Relaxed structures from a DFT study of Ti on Ga's site at the I2 stacking fault on (0001) in GaN (P63mc)

They can include metastable forms and reference structures, such as a clean host or a free molecule. Learned potentials proposed many of the starting structures, and made any amorphous part.

A guest at one site (Ga119N120Ti, charge +1), relaxed in r2SCAN:
240
Lattice="9.551 -5.5143 0 0 11.0286 0 -1.5918 -0.9191 25.9299" pbc="T T T"
N 4.776 -2.758 1.95
N 7.959 -2.758 1.95
N 7.96 2.756 1.95
N 0 5.514 1.95
N 1.592 8.271 1.95
N 0 -0.001 1.951
N 3.184 -0.001 1.954
N 6.368 -0.001 1.951
N 1.592 2.756 1.954
N 4.776 2.756 1.954
N 3.184 5.514 1.951
N 6.368 5.514 1.95
Ga 6.368 -3.677 2.58
Ga 1.59 -0.922 2.578
Ga 4.778 -0.922 2.578
Ga 7.96 -0.92 2.58
Ga -0.002 1.836 2.578
Ga 3.184 1.837 2.576
Ga 6.37 1.836 2.578
Ga 1.592 4.597 2.578
Ga 4.776 4.597 2.578
Ga 7.959 4.594 2.58
Ga 0 7.352 2.58
Ga 3.184 7.353 2.58
N 6.368 -3.677 4.54
N 1.591 -0.921 4.543
N 4.777 -0.921 4.543
N 7.96 -0.92 4.54
N -0.001 1.837 4.543
N 6.369 1.837 4.543
N 1.592 4.597 4.543
N 4.776 4.597 4.543
N 7.96 4.595 4.54
N 0 7.352 4.54
N 3.184 7.352 4.54
N 3.184 1.837 4.551
Ga 3.184 -0.012 5.146
Ga 1.582 2.762 5.146
Ga 4.786 2.762 5.146
Ga 4.776 -2.762 5.172
Ga 7.956 -2.756 5.172
Ga -0.003 -0.002 5.173
Ga 6.371 -0.002 5.173
Ga 7.963 2.758 5.172
Ga -0.003 5.516 5.172
Ga 3.184 5.517 5.173
Ga 6.371 5.516 5.172
Ga 1.592 8.267 5.172
N 4.775 -2.758 7.129
N 7.959 -2.757 7.129
N -0.002 -0.002 7.13
N 3.184 0.008 7.138
N 6.369 -0.002 7.13
N 1.599 2.752 7.138
N 4.768 2.752 7.138
N 7.96 2.757 7.129
N 0 5.514 7.129
N 3.184 5.516 7.13
N 6.368 5.514 7.129
N 1.592 8.27 7.129
Ti 3.184 1.838 7.748
Ga 6.368 -3.677 7.775
Ga 1.568 -0.938 7.781
Ga 4.8 -0.938 7.781
Ga 7.963 -0.922 7.776
Ga -0.028 1.826 7.781
Ga 6.396 1.825 7.781
Ga 1.588 4.625 7.781
Ga 4.779 4.625 7.781
Ga 7.955 4.592 7.776
Ga 0 7.352 7.775
Ga 3.184 7.357 7.776
N 6.368 -3.677 9.723
N 1.59 -0.921 9.724
N 4.777 -0.921 9.724
N 7.96 -0.92 9.724
N -0.002 1.837 9.724
N 3.184 1.838 9.677
N 6.369 1.837 9.724
N 1.592 4.597 9.724
N 4.776 4.597 9.724
N 7.959 4.594 9.724
N 0 7.352 9.723
N 3.184 7.352 9.724
Ga 4.777 -2.763 10.374
Ga 7.954 -2.756 10.374
Ga -0.004 -0.003 10.376
Ga 3.184 -0.026 10.375
Ga 6.371 -0.003 10.376
Ga 1.57 2.769 10.375
Ga 4.798 2.769 10.375
Ga 7.965 2.759 10.374
Ga -0.004 5.517 10.374
Ga 3.184 5.518 10.376
Ga 6.372 5.517 10.374
Ga 1.591 8.265 10.374
N 4.776 -2.757 12.319
N 7.96 -2.758 12.319
N 0 -0.001 12.319
N 3.184 0.003 12.311
N 6.368 -0.001 12.319
N 1.595 2.755 12.311
N 4.772 2.755 12.311
N 7.959 2.756 12.319
N 0.001 5.514 12.319
N 3.184 5.514 12.319
N 6.367 5.514 12.319
N 1.592 8.272 12.319
Ga 7.959 -4.596 12.97
Ga 3.184 -1.84 12.968
Ga 6.368 -1.839 12.97
Ga 1.59 0.917 12.968
Ga 4.778 0.917 12.968
Ga 7.96 0.918 12.97
Ga -0.001 3.676 12.968
Ga 3.184 3.678 12.968
Ga 6.369 3.676 12.968
Ga 1.592 6.434 12.97
Ga 4.776 6.434 12.97
Ga 0 9.189 12.97
N 7.959 -4.596 14.915
N 3.184 -1.837 14.913
N 6.368 -1.839 14.915
N 1.593 0.919 14.912
N 4.775 0.919 14.912
N 7.96 0.918 14.915
N 0.002 3.675 14.913
N 3.184 3.675 14.912
N 6.366 3.675 14.913
N 1.592 6.433 14.915
N 4.776 6.433 14.915
N 0 9.19 14.915
Ga 6.368 -3.677 15.565
Ga 1.591 -0.919 15.564
Ga 4.776 -0.919 15.564
Ga 7.96 -0.92 15.564
Ga 0 1.837 15.564
Ga 3.184 1.837 15.563
Ga 6.368 1.837 15.564
Ga 1.593 4.595 15.564
Ga 4.775 4.595 15.564
Ga 7.959 4.594 15.564
Ga 0 7.352 15.565
Ga 3.184 7.353 15.564
N 6.368 -3.677 17.511
N 1.592 -0.919 17.51
N 4.776 -0.919 17.51
N 7.96 -0.92 17.511
N 0 1.837 17.51
N 3.184 1.837 17.51
N 6.367 1.837 17.51
N 1.592 4.594 17.51
N 4.775 4.594 17.51
N 7.959 4.594 17.511
N 0 7.352 17.511
N 3.184 7.352 17.511
Ga 7.959 -4.596 18.154
Ga 3.184 -1.838 18.154
Ga 6.368 -1.839 18.154
Ga 1.592 0.918 18.154
Ga 4.776 0.918 18.154
Ga 7.959 0.918 18.154
Ga 0.001 3.675 18.154
Ga 3.184 3.675 18.154
Ga 6.367 3.675 18.154
Ga 1.592 6.433 18.154
Ga 4.776 6.433 18.154
Ga 0 9.19 18.154
N 7.96 -4.596 20.104
N 3.184 -1.839 20.104
N 6.368 -1.839 20.104
N 1.592 0.918 20.104
N 4.776 0.918 20.104
N 7.959 0.918 20.104
N 0 3.675 20.104
N 3.184 3.675 20.104
N 6.368 3.675 20.104
N 1.592 6.432 20.104
N 4.776 6.433 20.104
N 0 9.19 20.104
Ga 6.368 -3.677 20.744
Ga 1.592 -0.92 20.744
Ga 4.776 -0.92 20.744
Ga 7.96 -0.92 20.744
Ga 0 1.837 20.744
Ga 3.184 1.837 20.744
Ga 6.368 1.837 20.744
Ga 1.592 4.594 20.744
Ga 4.776 4.594 20.744
Ga 7.96 4.594 20.744
Ga 0 7.352 20.744
Ga 3.184 7.352 20.744
N 6.368 -3.677 22.697
N 1.592 -0.92 22.698
N 4.776 -0.92 22.697
N 7.96 -0.92 22.697
N 0.001 1.837 22.698
N 3.184 1.837 22.698
N 6.367 1.837 22.697
N 1.592 4.594 22.697
N 4.776 4.594 22.697
N 7.96 4.595 22.697
N 0 7.352 22.697
N 3.184 7.352 22.697
Ga 7.96 -4.596 23.333
Ga 3.184 -1.839 23.333
Ga 6.368 -1.839 23.333
Ga 1.592 0.918 23.334
Ga 4.776 0.918 23.333
Ga 7.96 0.918 23.332
Ga 0 3.675 23.333
Ga 3.184 3.675 23.333
Ga 6.368 3.675 23.333
Ga 1.592 6.433 23.333
Ga 4.776 6.433 23.332
Ga 0 9.19 23.333
N 7.96 -4.596 25.29
N 3.184 -1.839 25.29
N 6.368 -1.839 25.289
N 1.592 0.918 25.291
N 4.776 0.918 25.29
N 7.96 0.918 25.289
N 0 3.675 25.29
N 3.184 3.675 25.29
N 6.368 3.676 25.289
N 1.592 6.432 25.289
N 4.776 6.433 25.289
N 0.001 9.19 25.29
Ga 6.367 -3.677 25.921
Ga 1.592 -0.92 25.922
Ga 4.776 -0.92 25.921
Ga 0 1.838 25.922
Ga 3.184 1.838 25.922
Ga 6.368 1.837 25.921
Ga -1.592 4.595 25.921
Ga 1.592 4.595 25.921
Ga 4.776 4.595 25.921
Ga 0 7.351 25.921
Ga 3.184 7.351 25.921
Ga -1.592 10.109 25.921

A guest at one site (Ga119N120Ti, charge +1), relaxed in r2SCAN:
240
Lattice="9.551 -5.5143 0 0 11.0286 0 -1.5918 -0.9191 25.9299" pbc="T T T"
Ga 7.953 -2.754 0.005
Ga 3.183 -0.025 0.006
Ga 6.37 -0.002 0.006
Ga 9.546 0.004 0.005
Ga 1.569 2.77 0.006
Ga 4.797 2.77 0.006
Ga 7.964 2.76 0.005
Ga 3.183 5.519 0.006
Ga 6.371 5.518 0.005
Ga 9.547 5.513 0.006
Ga 1.59 8.266 0.005
Ga 4.775 8.266 0.005
N 4.775 -2.756 1.948
N 7.959 -2.757 1.948
N -0.001 0 1.947
N 3.183 0.004 1.94
N 6.367 0 1.947
N 1.594 2.756 1.94
N 4.772 2.756 1.94
N 7.958 2.757 1.948
N 0 5.514 1.948
N 3.183 5.515 1.947
N 6.366 5.514 1.948
N 1.591 8.272 1.948
Ga 6.367 -3.676 2.598
Ga 1.589 -0.919 2.597
Ga 4.777 -0.919 2.597
Ga 7.959 -0.919 2.598
Ga -0.002 1.837 2.597
Ga 3.183 1.839 2.597
Ga 6.368 1.837 2.597
Ga 1.591 4.598 2.597
Ga 4.774 4.598 2.597
Ga 7.958 4.595 2.598
Ga -0.001 7.353 2.598
Ga 3.183 7.354 2.598
N 6.367 -3.676 4.542
N 1.592 -0.918 4.54
N 4.774 -0.918 4.54
N 7.958 -0.918 4.542
N 0 1.839 4.54
N 3.183 1.839 4.539
N 6.366 1.839 4.54
N 1.591 4.595 4.54
N 4.775 4.595 4.54
N 7.959 4.596 4.542
N -0.001 7.353 4.542
N 3.183 7.353 4.542
Ga 4.775 -2.757 5.189
Ga 7.959 -2.757 5.189
Ga 0 0.001 5.188
Ga 3.183 0 5.189
Ga 6.366 0.001 5.188
Ga 1.591 2.758 5.189
Ga 4.775 2.758 5.189
Ga 7.959 2.758 5.189
Ga -0.001 5.515 5.189
Ga 3.183 5.514 5.188
Ga 6.367 5.515 5.189
Ga 1.591 8.272 5.189
N 4.775 -2.757 7.135
N 7.959 -2.757 7.135
N 0 0 7.135
N 3.183 0.001 7.135
N 6.367 0 7.135
N 1.592 2.757 7.135
N 4.775 2.757 7.135
N 7.959 2.757 7.135
N 0 5.514 7.135
N 3.183 5.514 7.135
N 6.367 5.514 7.135
N 1.591 8.272 7.135
Ga 6.367 -3.676 7.779
Ga 1.591 -0.919 7.779
Ga 4.775 -0.919 7.779
Ga 7.959 -0.919 7.779
Ga 0 1.838 7.779
Ga 3.183 1.838 7.779
Ga 6.367 1.838 7.779
Ga 1.592 4.595 7.779
Ga 4.775 4.595 7.779
Ga 7.959 4.596 7.779
Ga 0 7.353 7.779
Ga 3.183 7.353 7.779
N 6.367 -3.676 9.729
N 1.592 -0.919 9.729
N 4.775 -0.919 9.729
N 7.959 -0.919 9.728
N 0 1.838 9.729
N 3.183 1.838 9.729
N 6.367 1.838 9.729
N 1.592 4.595 9.729
N 4.775 4.595 9.729
N 7.959 4.595 9.729
N 0 7.352 9.729
N 3.183 7.352 9.729
Ga 4.775 -2.757 10.367
Ga 7.959 -2.757 10.367
Ga 0 0 10.367
Ga 3.183 0 10.367
Ga 6.367 0 10.367
Ga 1.592 2.757 10.367
Ga 4.775 2.757 10.367
Ga 7.959 2.757 10.367
Ga 0 5.514 10.367
Ga 3.183 5.514 10.367
Ga 6.367 5.514 10.367
Ga 1.592 8.271 10.367
N 4.775 -2.757 12.322
N 7.959 -2.757 12.322
N 0 0 12.322
N 3.183 0 12.323
N 6.367 0 12.322
N 1.592 2.757 12.323
N 4.775 2.757 12.322
N 7.959 2.757 12.322
N 0 5.514 12.322
N 3.184 5.514 12.322
N 6.367 5.514 12.322
N 1.592 8.271 12.322
Ga 7.959 -4.595 12.959
Ga 3.183 -1.838 12.959
Ga 6.367 -1.838 12.959
Ga 1.592 0.919 12.96
Ga 4.775 0.919 12.959
Ga 7.959 0.919 12.959
Ga 0 3.676 12.959
Ga 3.184 3.676 12.959
Ga 6.367 3.676 12.959
Ga 1.592 6.433 12.959
Ga 4.775 6.433 12.959
Ga 0 9.19 12.959
N 7.959 -4.595 14.918
N 3.183 -1.838 14.918
N 6.367 -1.838 14.917
N 1.592 0.919 14.919
N 4.775 0.919 14.918
N 7.959 0.919 14.917
N 0 3.676 14.918
N 3.184 3.676 14.918
N 6.367 3.676 14.917
N 1.592 6.433 14.917
N 4.775 6.433 14.916
N 0 9.19 14.918
Ga 6.367 -3.676 15.551
Ga 1.592 -0.92 15.553
Ga 4.775 -0.919 15.552
Ga 7.959 -0.919 15.552
Ga -0.001 1.838 15.553
Ga 3.184 1.838 15.552
Ga 6.368 1.838 15.552
Ga 1.592 4.595 15.552
Ga 4.776 4.595 15.552
Ga 7.959 4.595 15.552
Ga 0 7.352 15.552
Ga 3.184 7.352 15.552
N 6.367 -3.676 17.51
N 1.592 -0.919 17.514
N 4.776 -0.919 17.511
N 7.959 -0.919 17.51
N -0.001 1.838 17.514
N 3.184 1.838 17.514
N 6.367 1.838 17.51
N 1.592 4.596 17.511
N 4.775 4.595 17.51
N 7.958 4.595 17.511
N 0 7.352 17.51
N 3.184 7.352 17.51
Ga 7.956 -4.596 18.138
Ga 3.186 -1.84 18.138
Ga 6.368 -1.839 18.14
Ga 1.592 0.919 18.136
Ga 4.778 0.918 18.138
Ga 7.959 0.919 18.14
Ga -0.001 3.679 18.138
Ga 3.184 3.679 18.138
Ga 6.366 3.676 18.14
Ga 1.592 6.434 18.14
Ga 4.775 6.433 18.14
Ga -0.003 9.189 18.138
N 7.957 -4.596 20.103
N 3.185 -1.839 20.103
N 6.367 -1.838 20.1
N 1.591 0.919 20.111
N 4.777 0.918 20.102
N 7.959 0.919 20.1
N -0.001 3.678 20.103
N 3.183 3.678 20.103
N 6.367 3.676 20.1
N 1.591 6.433 20.1
N 4.775 6.433 20.1
N -0.002 9.19 20.103
Ga 6.363 -3.674 20.732
Ga 1.591 -0.93 20.706
Ga 4.778 -0.921 20.732
Ga 7.955 -0.917 20.732
Ga -0.01 1.844 20.706
Ga 3.193 1.844 20.706
Ga 6.37 1.84 20.732
Ga 1.591 4.599 20.732
Ga 4.778 4.598 20.732
Ga 7.956 4.594 20.732
Ga -0.001 7.349 20.732
Ga 3.183 7.349 20.732
N 6.366 -3.675 22.689
N 1.591 -0.91 22.697
N 4.776 -0.92 22.69
N 7.958 -0.919 22.689
N 0.007 1.834 22.697
N 3.175 1.834 22.697
N 6.367 1.839 22.689
N 1.591 4.598 22.69
N 4.775 4.596 22.689
N 7.957 4.595 22.69
N 0 7.352 22.689
N 3.183 7.352 22.689
Ga 7.93 -4.607 23.34
Ga 3.207 -1.856 23.34
Ga 6.371 -1.84 23.336
Ti 1.591 0.92 23.309
Ga 4.803 0.908 23.34
Ga 7.958 0.919 23.334
Ga -0.005 3.707 23.34
Ga 3.187 3.707 23.34
Ga 6.363 3.674 23.336
Ga 1.591 6.438 23.336
Ga 4.775 6.434 23.335
Ga -0.025 9.173 23.34
N 1.591 0.92 25.236
N 7.957 -4.596 25.282
N 3.184 -1.839 25.282
N 6.367 -1.838 25.283
N 4.776 0.919 25.282
N 7.958 0.92 25.282
N -0.001 3.678 25.282
N 3.183 3.679 25.282
N 6.366 3.677 25.283
N 1.591 6.434 25.283
N 4.775 6.434 25.282
N -0.002 9.19 25.282

A guest at one site (Ga119N120Ti, charge +1), relaxed in r2SCAN:
240
Lattice="9.551 -5.5143 0 0 11.0286 0 -1.5918 -0.9191 25.9299" pbc="T T T"
Ga 4.772 -2.755 -0.002
Ga 7.935 -2.739 0.002
Ga 3.212 0.012 0.002
Ga 7.956 2.727 0.002
Ga 1.616 2.776 0.002
Ga 4.78 2.76 -0.002
Ga 0 5.51 -0.002
Ga 6.34 5.526 0.002
Ga 1.596 8.241 0.002
N 4.776 -2.757 1.945
N 7.958 -2.756 1.944
N 0 0 1.898
N 3.186 0.001 1.944
N 6.368 0 1.944
N 1.594 2.758 1.944
N 4.776 2.757 1.945
N 7.959 2.755 1.944
N 0 5.514 1.945
N 3.184 5.514 1.944
N 6.366 5.515 1.944
N 1.592 8.27 1.944
Ga 6.364 -3.674 2.598
Ga 1.614 -0.932 2.598
Ga 4.781 -0.921 2.597
Ga 7.959 -0.913 2.597
Ga 3.187 1.84 2.598
Ga 6.363 1.835 2.597
Ga 0 1.864 2.598
Ga 1.593 4.601 2.597
Ga 4.77 4.593 2.597
Ga 7.937 4.583 2.598
Ga 0 7.348 2.598
Ga 3.188 7.349 2.597
N 6.367 -3.676 4.539
N 1.589 -0.917 4.532
N 4.775 -0.919 4.54
N 7.96 -0.919 4.54
N 0 1.835 4.532
N 3.184 1.838 4.54
N 6.368 1.839 4.54
N 1.592 4.595 4.54
N 4.776 4.596 4.54
N 7.962 4.597 4.532
N 0 7.352 4.54
N 3.184 7.353 4.54
Ga 4.775 -2.757 5.19
Ga 7.957 -2.756 5.189
Ga 0 0 5.189
Ga 3.186 0.002 5.189
Ga 6.368 0 5.19
Ga 1.594 2.758 5.189
Ga 4.776 2.758 5.19
Ga 7.96 2.755 5.189
Ga 0 5.514 5.19
Ga 3.184 5.514 5.19
Ga 6.366 5.516 5.189
Ga 1.592 8.27 5.189
N 4.776 -2.757 7.134
N 7.96 -2.758 7.132
N 0 0 7.131
N 3.183 0 7.132
N 6.368 0 7.134
N 1.591 2.757 7.132
N 4.775 2.757 7.134
N 7.959 2.758 7.132
N 0 5.515 7.134
N 3.184 5.514 7.134
N 6.369 5.514 7.132
N 1.592 8.273 7.132
Ga 6.368 -3.676 7.781
Ga 1.592 -0.919 7.781
Ga 4.776 -0.919 7.781
Ga 7.96 -0.919 7.781
Ga 0 1.838 7.781
Ga 3.184 1.838 7.781
Ga 6.368 1.838 7.781
Ga 1.592 4.595 7.781
Ga 4.776 4.595 7.781
Ga 7.96 4.595 7.781
Ga 0 7.353 7.781
Ga 3.184 7.353 7.781
N 6.368 -3.676 9.727
N 1.592 -0.919 9.728
N 4.775 -0.919 9.728
N 7.959 -0.919 9.728
N 0 1.838 9.728
N 3.184 1.838 9.727
N 6.368 1.838 9.728
N 1.592 4.595 9.728
N 4.776 4.596 9.728
N 7.96 4.596 9.728
N 0 7.353 9.727
N 3.184 7.353 9.728
Ga 4.776 -2.757 10.369
Ga 7.959 -2.757 10.37
Ga 0 0 10.37
Ga 3.184 0 10.37
Ga 6.368 0 10.37
Ga 1.592 2.757 10.37
Ga 4.776 2.757 10.37
Ga 7.96 2.757 10.37
Ga 0 5.514 10.369
Ga 3.184 5.514 10.37
Ga 6.368 5.515 10.37
Ga 1.592 8.272 10.37
N 4.776 -2.757 12.321
N 7.959 -2.757 12.322
N 0 0 12.322
N 3.184 0 12.322
N 6.368 0 12.322
N 1.592 2.757 12.322
N 4.776 2.757 12.321
N 7.959 2.757 12.322
N 0 5.514 12.321
N 3.184 5.514 12.322
N 6.368 5.514 12.322
N 1.592 8.272 12.322
Ga 7.959 -4.595 12.963
Ga 3.184 -1.838 12.962
Ga 6.367 -1.838 12.962
Ga 1.592 0.919 12.963
Ga 4.776 0.919 12.962
Ga 7.959 0.919 12.962
Ga 0 3.676 12.962
Ga 3.184 3.676 12.962
Ga 6.368 3.676 12.963
Ga 1.592 6.433 12.962
Ga 4.776 6.433 12.962
Ga 0 9.191 12.963
N 7.959 -4.595 14.918
N 3.184 -1.838 14.917
N 6.367 -1.838 14.917
N 1.592 0.919 14.917
N 4.776 0.919 14.917
N 7.959 0.919 14.917
N 0 3.676 14.917
N 3.184 3.676 14.917
N 6.368 3.676 14.918
N 1.592 6.434 14.917
N 4.776 6.433 14.917
N 0 9.191 14.918
Ga 6.367 -3.676 15.556
Ga 1.592 -0.919 15.556
Ga 4.776 -0.919 15.555
Ga 7.959 -0.919 15.555
Ga 0 1.838 15.556
Ga 3.184 1.838 15.555
Ga 6.367 1.838 15.556
Ga 1.592 4.595 15.555
Ga 4.776 4.595 15.556
Ga 7.959 4.595 15.557
Ga 0 7.352 15.556
Ga 3.184 7.352 15.555
N 6.368 -3.676 17.512
N 1.592 -0.919 17.512
N 4.776 -0.919 17.511
N 7.959 -0.919 17.511
N 0 1.838 17.512
N 3.184 1.838 17.511
N 6.367 1.838 17.512
N 1.592 4.595 17.511
N 4.776 4.595 17.512
N 7.959 4.595 17.514
N 0 7.353 17.512
N 3.184 7.352 17.511
Ga 7.959 -4.595 18.144
Ga 3.184 -1.838 18.143
Ga 6.367 -1.838 18.143
Ga 1.592 0.919 18.143
Ga 4.775 0.919 18.143
Ga 7.959 0.919 18.143
Ga 0 3.677 18.143
Ga 3.183 3.676 18.143
Ga 6.367 3.676 18.144
Ga 1.592 6.433 18.143
Ga 4.775 6.434 18.143
Ga 0 9.19 18.144
N 7.959 -4.595 20.106
N 3.184 -1.838 20.102
N 6.367 -1.838 20.102
N 1.592 0.919 20.103
N 4.776 0.919 20.102
N 7.959 0.919 20.103
N 0 3.676 20.102
N 3.184 3.676 20.102
N 6.367 3.676 20.106
N 1.592 6.433 20.102
N 4.775 6.434 20.103
N 0 9.19 20.106
Ga 6.365 -3.674 20.73
Ga 1.595 -0.918 20.73
Ga 4.776 -0.919 20.732
Ga 7.959 -0.92 20.732
Ga 0.002 1.84 20.73
Ga 3.185 1.839 20.732
Ga 6.367 1.835 20.73
Ga 1.592 4.595 20.732
Ga 4.773 4.596 20.73
Ga 7.959 4.595 20.728
Ga 0 7.35 20.73
Ga 3.183 7.353 20.732
N 6.366 -3.675 22.694
N 1.594 -0.918 22.695
N 4.776 -0.919 22.691
N 7.959 -0.919 22.691
N 0.002 1.839 22.694
N 3.184 1.838 22.691
N 6.367 1.836 22.695
N 1.592 4.595 22.691
N 4.774 4.596 22.695
N 7.959 4.595 22.703
N 0 7.351 22.695
N 3.184 7.352 22.691
Ga 7.959 -4.584 23.298
Ga 3.187 -1.84 23.323
Ga 6.367 -1.834 23.323
Ga 1.595 0.921 23.324
Ga 4.772 0.917 23.323
Ga 7.959 0.916 23.324
Ga 0 3.68 23.323
Ga 3.18 3.675 23.323
Ga 6.358 3.671 23.298
Ga 1.595 6.431 23.323
Ga 4.773 6.435 23.324
Ga 0.01 9.185 23.298
N 7.959 -4.604 25.289
N 3.184 -1.839 25.281
N 6.368 -1.837 25.281
N 1.594 0.92 25.282
N 4.775 0.919 25.281
N 7.959 0.917 25.282
N 0 3.677 25.281
N 3.184 3.676 25.281
N 6.375 3.681 25.289
N 1.593 6.433 25.281
N 4.774 6.434 25.282
N -0.007 9.195 25.289
Ga 4.776 -0.919 25.926
Ga 1.592 4.595 25.926
Ti 7.959 4.595 25.901
